Relaxed crystal structures

Y2Co8Ni9 (R-3m), relaxed in r2SCAN:
{"group": "R-3m", "cell": {"a": 8.255, "c": 11.989}, "sites": [["Y", "6c", 0, 0, 0.342], ["Ni", "9d", 0.5, 0, 0.5], ["Co", "18f", 0.2831, 0, 0], ["Ni", "18h", 0.1659, 0.8341, 0.1851], ["Co", "6c", 0, 0, 0.0972]]}

Ca2Co11Ni6 (R-3m), relaxed in r2SCAN:
{"group": "R-3m", "cell": {"a": 8.214, "c": 12.267}, "sites": [["Ca", "6c", 0, 0, 0.3436], ["Co", "9d", 0.5, 0, 0.5], ["Ni", "18f", 0.2929, 0, 0], ["Co", "18h", 0.1647, 0.8353, 0.1743], ["Co", "6c", 0, 0, 0.0952]]}

Th2Co14Ni3 (R-3m), relaxed in r2SCAN:
{"group": "R-3m", "cell": {"a": 8.315, "c": 12.199}, "sites": [["Th", "6c", 0, 0, 0.3378], ["Ni", "9d", 0.5, 0, 0.5], ["Co", "18f", 0.2845, 0, 0], ["Co", "18h", 0.1652, 0.8348, 0.1781], ["Co", "6c", 0, 0, 0.0945]]}

Th2Fe2Co15 (R-3m), relaxed in r2SCAN:
{"group": "R-3m", "cell": {"a": 8.351, "c": 12.269}, "sites": [["Th", "6c", 0, 0, 0.3458], ["Co", "9d", 0.5, 0, 0.5], ["Co", "18f", 0.2832, 0, 0], ["Co", "18h", 0.1669, 0.8331, 0.1811], ["Fe", "6c", 0, 0, 0.0973]]}
